Relaxed surfaces of Rb2HfTeO6 (Fm-3m)

Miller indices refer to the conventional cell with roughly a = 8.1 Å. A slab's termination, or an adsorbate's site, needn't be the most stable one. Unless it was free, the lattice is the bulk crystal's, which may come from another functional.

A (311) slab (10 Hf, 60 O, 20 Rb and 10 Te atoms), relaxed in r2SCAN+rVV10:
100
Lattice="5.7151 0 0 0 18.9548 0 0 0 28.0846" pbc="T T F"
Te 0 0.415 7.897
O 0.759 11.179 7.941
O 4.956 11.179 7.941
Rb 2.858 6.301 8.213
Rb 0 15.539 8.204
O 1.462 1.48 8.319
O 4.254 1.48 8.319
O 0 5.973 8.644
O 2.858 15.597 8.687
Rb 0 8.705 9.185
Hf 2.858 2.703 9.407
Hf 0 12.266 9.431
O 0 18.233 9.378
Rb 2.858 18.103 9.639
O 2.858 8.553 9.726
O 1.401 3.943 9.776
O 4.314 3.943 9.776
O 1.492 13.522 9.776
O 4.223 13.522 9.776
Te 0 5.255 10.335
Te 2.858 14.767 10.34
Rb 2.858 11.095 10.671
O 2.858 1.685 11.042
Rb 0 1.77 11.008
O 1.384 6.4 10.995
O 4.331 6.4 10.995
O 0 11.151 11.036
O 1.449 15.982 10.976
O 4.267 15.982 10.976
Hf 2.858 7.799 11.42
Hf 0 17.213 11.694
O 0 4.323 12.106
O 2.858 13.873 12.112
O 1.481 18.619 12.137
O 4.234 18.619 12.137
O 1.363 9.139 12.225
O 4.352 9.139 12.225
Rb 2.858 4.392 12.257
Rb 0 13.833 12.263
Te 2.858 0.846 12.848
Te 0 10.319 12.795
O 1.481 2.12 13.362
O 4.234 2.12 13.362
Rb 0 6.896 13.381
O 1.366 11.592 13.376
O 4.349 11.592 13.376
O 0 16.359 13.497
Rb 2.858 16.385 13.48
O 2.858 6.876 13.574
Hf 0 3.446 14.042
Hf 2.858 12.924 14.042
O 2.858 0.017 14.511
O 0 9.489 14.588
Rb 2.858 9.462 14.605
O 1.481 4.772 14.722
O 4.234 4.772 14.722
O 1.366 14.255 14.709
O 4.349 14.255 14.709
Rb 0 18.952 14.704
Te 2.858 6.047 15.236
Te 0 15.529 15.289
Rb 2.858 2.5 15.828
Rb 0 12.015 15.822
O 1.481 7.229 15.948
O 4.234 7.229 15.948
O 1.363 16.709 15.86
O 4.352 16.709 15.86
O 0 2.569 15.979
O 2.858 11.974 15.973
Hf 0 8.635 16.39
Hf 2.858 18.048 16.665
O 2.858 5.208 17.042
O 0 14.696 17.048
O 1.384 0.493 17.089
O 4.331 0.493 17.089
Rb 0 5.123 17.077
O 1.449 9.866 17.109
O 4.267 9.866 17.109
Rb 2.858 14.752 17.413
Te 2.858 11.081 17.745
Te 0 1.638 17.75
O 1.401 2.95 18.308
O 4.314 2.95 18.308
O 1.492 12.326 18.308
O 4.223 12.326 18.308
Rb 2.858 7.744 18.446
O 2.858 17.295 18.359
Hf 2.858 4.19 18.677
O 0 7.614 18.706
Hf 0 13.582 18.653
Rb 0 17.143 18.9
O 0 0.919 19.441
O 2.858 10.251 19.397
O 1.462 5.413 19.766
O 4.254 5.413 19.766
Rb 2.858 0.591 19.872
Rb 0 10.308 19.881
O 0.759 14.668 20.144
O 4.956 14.668 20.144
Te 0 6.477 20.188

A (311) slab (5 Hf, 30 O, 10 Rb and 5 Te atoms), relaxed in r2SCAN+rVV10 with the first 16 atoms held:
50
Lattice="5.7151 0 0 -2.8575 9.4774 0 0 0 28.1784" pbc="T T F"
Hf 0 6.893 12.285
O 2.858 3.479 12.824
Rb 0 3.446 12.894
O -1.484 8.235 12.918
O 1.484 8.235 12.918
Te 0 0 13.503
O 1.374 1.243 14.089
O 4.341 1.243 14.089
Rb 2.858 6.031 14.113
O 0 5.998 14.183
Hf 2.858 2.585 14.722
Rb 0 8.616 15.331
O 2.858 8.649 15.261
O 1.374 3.927 15.355
O 4.341 3.927 15.355
Te 0 5.169 15.94
Rb 2.858 2.919 7.728
O 0 2.717 8.04
Te 0 8.786 8.706
Rb 0 5.22 8.979
O 1.452 0.427 9.064
O 4.264 0.427 9.064
O 2.858 5.155 9.354
Hf 0 1.937 9.739
O 0 7.78 10.285
Rb 2.858 7.753 10.421
O 1.5 3.084 10.488
O 4.215 3.084 10.488
Te 2.858 4.352 11.043
O -1.459 5.587 11.646
O 1.459 5.587 11.646
Rb 2.858 0.908 11.696
O 0 0.79 11.757
Rb 0 1.623 16.481
O -1.354 6.335 16.586
O 1.354 6.335 16.586
O 2.858 1.773 16.652
Hf 2.858 7.614 17.352
O 0 4.202 17.72
O -1.321 9.047 17.868
O 1.321 9.047 17.868
Te 2.858 0.819 18.242
Rb 2.858 4.406 18.188
O 2.858 6.892 19.033
O 1.563 1.849 19.154
O 4.152 1.849 19.154
Hf 0 3.11 19.355
Rb 0 6.846 19.777
O -0.756 4.312 20.732
O 0.756 4.312 20.732

A (100) slab (3 Hf, 18 O, 6 Rb and 3 Te atoms), relaxed in r2SCAN+rVV10:
30
Lattice="5.7151 0 0 0 5.7151 0 0 0 28.0235" pbc="T T F"
Rb 2.858 0 7.697
O 2.858 2.858 8.008
Te 2.858 2.858 9.838
O 1.464 1.429 9.917
O 4.251 1.429 9.917
O 1.464 4.287 9.917
O 4.251 4.287 9.917
Hf 0 0 10.142
Rb 0 2.858 11.925
O 2.858 2.858 11.869
Rb 2.858 0 11.956
O 0 0 12.096
Te 0 0 14.012
O 1.364 1.368 14.012
O 4.351 1.368 14.012
Hf 2.858 2.858 14.012
O 1.364 4.347 14.012
O 4.351 4.347 14.012
O 0 0 15.928
Rb 2.858 0 16.068
Rb 0 2.858 16.098
O 2.858 2.858 16.154
Hf 0 0 17.881
O 1.464 1.429 18.106
O 4.251 1.429 18.106
O 1.464 4.287 18.106
O 4.251 4.287 18.106
Te 2.858 2.858 18.185
O 2.858 2.858 20.016
Rb 2.858 0 20.326

A (211) slab (7 Hf, 42 O, 14 Rb and 7 Te atoms), relaxed in r2SCAN+rVV10:
70
Lattice="5.7151 0 0 0 13.9991 0 0 0 27.5121" pbc="T T F"
O 2.858 8.753 7.37
O 2.858 1.781 7.486
Rb 2.856 13.114 7.831
Rb 2.859 5.888 8.133
O 5.714 12.926 8.813
O 0 5.908 8.973
Te 2.858 9.466 9.005
Hf 2.858 2.521 9.145
O 1.421 10.496 9.404
O 4.299 10.491 9.403
O 1.328 3.643 9.633
O 4.387 3.643 9.633
Rb 0 1.203 10.234
O 2.858 8.118 10.252
Hf 0 11.905 10.331
Te 0 4.79 10.434
Rb 0.001 8.165 10.41
O 2.857 1.034 10.467
O 1.401 5.813 11.318
O 4.314 5.813 11.318
O 1.506 12.882 11.319
O 4.208 12.881 11.319
O 0 3.565 12.026
Te 2.857 -0.001 12.08
Rb 2.858 10.513 12.131
Rb 2.858 3.53 12.154
Hf 2.858 6.939 12.185
O 0 10.415 12.187
O 1.484 1.138 12.848
O 4.231 1.137 12.848
O 1.397 8.206 12.939
O 4.318 8.206 12.939
Rb 0 12.819 13.722
O 2.857 12.895 13.663
Hf 0 2.333 13.756
Rb 0 5.846 13.791
O 2.858 5.771 13.849
Te 0 9.333 13.756
O 1.398 10.459 14.573
O 4.318 10.46 14.573
O 1.484 3.529 14.664
O 4.231 3.529 14.664
O 0 8.25 15.325
Hf 2.857 11.726 15.327
Rb 2.857 1.136 15.358
Te 2.858 4.667 15.432
Rb 2.858 8.152 15.382
O 0 1.101 15.486
O 1.507 5.784 16.193
O 4.209 5.783 16.193
O 1.401 12.852 16.194
O 4.314 12.853 16.194
O 2.858 3.632 17.045
Rb 5.714 10.5 17.102
Te 0 13.875 17.078
Hf 0 6.761 17.181
Rb 0 3.463 17.278
O 2.858 10.547 17.26
O 1.328 1.023 17.879
O 4.387 1.024 17.88
O 1.416 8.174 18.109
O 4.294 8.17 18.109
Hf 2.857 2.145 18.367
Te 2.857 9.2 18.507
O 0 12.758 18.539
O 0.002 5.74 18.699
Rb 2.856 12.778 19.379
Rb 2.859 5.552 19.681
O 2.857 2.886 20.026
O 2.857 9.913 20.142

A (210) slab (6 Hf, 36 O, 12 Rb and 6 Te atoms), relaxed in r2SCAN+rVV10:
60
Lattice="8.0824 0 0 -4.0412 9.0364 0 0 0 26.7436" pbc="T T F"
O 4.039 7.941 7.439
Rb 6.102 3.061 7.644
O 6.002 0.117 8.651
O 2.031 0.064 8.757
O -0.086 4.579 8.826
Te 0.006 0.02 8.857
O 4.109 4.392 8.954
Rb 2.104 6.149 8.967
Hf 4.028 0.176 9.152
O -0.04 1.785 9.394
Rb -2.083 6.293 9.432
O 4.056 1.885 9.886
Hf 0.033 3.778 10.496
O 3.992 8.136 10.473
O 2.117 3.641 10.693
O 5.994 3.594 10.711
Te 4.05 3.703 10.659
O 0.026 8.065 10.672
O 4.055 5.413 11.541
O 0.003 5.548 11.549
Rb 1.945 0.964 11.589
Rb 6.139 0.953 11.585
O 4.034 2.771 12.412
O -1.949 7.275 12.374
O 1.949 7.268 12.418
Te 0.002 7.215 12.476
Hf 4.026 7.18 12.513
O 0.013 2.635 12.57
O -0.004 9 13.267
Rb -1.964 4.516 13.369
Rb 1.964 4.52 13.374
O 0.004 0.036 13.477
Hf 4.056 1.856 14.23
O -0.013 6.401 14.174
Te -0.002 1.821 14.267
O 6.134 1.769 14.325
O 4.048 6.265 14.331
O 1.949 1.761 14.369
O -0.003 3.488 15.195
O 4.027 3.623 15.203
Rb -1.945 8.072 15.155
Rb 1.943 8.083 15.158
O 2.088 5.442 16.033
O -0.026 0.971 16.071
Te 4.033 5.333 16.085
O -2.117 5.395 16.05
Hf -0.033 5.259 16.247
O 4.09 0.9 16.271
O 4.027 7.151 16.857
Rb 2.083 2.743 17.312
O 0.04 7.252 17.35
Hf 4.055 8.861 17.592
Rb 5.978 2.888 17.777
O 3.973 4.644 17.789
O 0.086 4.457 17.918
Te -0.006 9.016 17.887
O -2.031 8.972 17.987
O 2.08 8.919 18.093
Rb 1.98 5.975 19.099
O 4.044 1.096 19.304

A (100) slab (6 Hf, 36 O, 12 Rb and 6 Te atoms), relaxed in r2SCAN+rVV10:
60
Lattice="5.7151 0 0 0 11.4302 0 0 0 28.179" pbc="T T F"
Rb 2.858 0.01 7.613
Rb 0 2.876 7.64
O 0 0.124 7.914
O 2.858 2.859 8.047
Hf 0 0.032 9.752
Te 2.858 2.867 9.886
O 1.43 4.291 9.947
O 4.285 4.291 9.947
O 1.507 7.194 9.912
O 4.208 7.194 9.912
O 1.544 9.858 9.87
O 4.171 9.858 9.87
O 1.483 1.487 9.999
O 4.232 1.487 9.999
Hf 0 5.692 10.177
Te 2.858 8.532 10.182
O 2.858 2.925 11.885
Rb 0 2.786 11.981
Rb 2.858 5.703 12.048
O 2.858 8.524 12.049
Rb 2.858 11.427 11.984
O 0 5.765 12.119
Rb 0 8.638 12.05
O 0 11.38 12.203
Hf 2.858 2.819 13.947
Te 0 0 14.09
O 1.402 1.406 14.05
O 4.313 1.406 14.05
O 1.357 4.36 14.061
O 4.358 4.36 14.061
Te 0 5.715 14.09
O 1.357 7.07 14.118
O 4.358 7.07 14.118
O 1.402 10.024 14.129
O 4.313 10.024 14.129
Hf 2.858 8.611 14.232
O 0 0.05 15.976
Rb 0 2.792 16.129
O 2.858 2.907 16.13
O 0 5.665 16.061
Rb 2.858 5.727 16.131
Rb 2.858 0.003 16.195
Rb 0 8.644 16.198
O 2.858 8.505 16.294
Te 2.858 2.898 17.997
Hf 0 5.738 18.002
O 1.43 7.139 18.232
O 4.285 7.139 18.232
O 1.483 9.943 18.18
O 4.232 9.943 18.18
O 1.544 1.572 18.309
O 4.171 1.572 18.309
O 1.507 4.236 18.267
O 4.208 4.236 18.267
Te 2.858 8.563 18.293
Hf 0 11.399 18.427
O 2.858 8.571 20.132
O 0 11.306 20.265
Rb 0 8.555 20.539
Rb 2.858 11.42 20.566
